Relaxed crystal structures

Ni2MnCl6 (P-31m), relaxed in r2SCAN+rVV10:
{"group": "P-31m", "cell": {"a": 6.091, "c": 5.765}, "sites": [["Mn", "1a", 0, 0, 0], ["Ni", "2c", "1/3", "2/3", 0], ["Cl", "6k", 0.3473, 0, 0.2333]]}

TlMnCl3 (Pnma), relaxed in r2SCAN+rVV10:
{"group": "Pnma", "cell": {"a": 6.992, "b": 9.961, "c": 6.996}, "sites": [["Tl", "4c", 0.0242, 0.25, 0.9963], ["Mn", "4b", 0, 0, 0.5], ["Cl", "4c", 0.4995, 0.25, 0.0398], ["Cl", "8d", 0.2793, 0.02, 0.7208]]}

MnRuCl6 (R3), relaxed in r2SCAN+rVV10:
{"group": "R3", "cell": {"a": 6.071, "c": 16.913}, "sites": [["Mn", "3a", 0, 0, 0.3333], ["Ru", "3a", 0, 0, 0.6658], ["Cl", "9b", 0.3538, 0.0138, 0.0782], ["Cl", "9b", 0.656, 0.0114, 0.9204]]}

MnTcCl6 (R3), relaxed in r2SCAN+rVV10:
{"group": "R3", "cell": {"a": 6.181, "c": 17.217}, "sites": [["Mn", "3a", 0, 0, 0.3333], ["Tc", "3a", 0, 0, 0.6654], ["Cl", "9b", 0.3575, 0.0186, 0.0784], ["Cl", "9b", 0.6554, 0.0157, 0.9193]]}

MnRuCl6 (C2), relaxed in r2SCAN+rVV10:
{"group": "C2", "cell": {"a": 6.12, "b": 10.434, "c": 6.077, "beta": 110.23}, "sites": [["Mn", "2a", 0, 0.1667, 0], ["Ru", "2a", 0, 0.8316, 0], ["Cl", "4c", 0.2292, 0.9968, 0.2365], ["Cl", "4c", 0.2594, 0.3276, 0.2271], ["Cl", "4c", 0.7414, 0.179, 0.2418]]}

MnMoCl6 (C2), relaxed in r2SCAN:
{"group": "C2", "cell": {"a": 6.264, "b": 10.888, "c": 6.326, "beta": 108.88}, "sites": [["Mn", "2a", 0, 0.1667, 0], ["Mo", "2a", 0, 0.8366, 0], ["Cl", "4c", 0.2195, 0.9975, 0.2324], ["Cl", "4c", 0.2599, 0.3284, 0.2254], ["Cl", "4c", 0.7429, 0.184, 0.2321]]}

MnRuCl6 (C2/c), relaxed in r2SCAN+rVV10:
{"group": "C2/c", "cell": {"a": 6.112, "b": 10.425, "c": 12.151, "beta": 110.03}, "sites": [["Mn", "4e", 0, 0.1617, 0.25], ["Ru", "4e", 0, 0.8268, 0.25], ["Cl", "8f", 0.2293, 0.9923, 0.3679], ["Cl", "8f", 0.2591, 0.3226, 0.3642], ["Cl", "8f", 0.7407, 0.1738, 0.37]]}
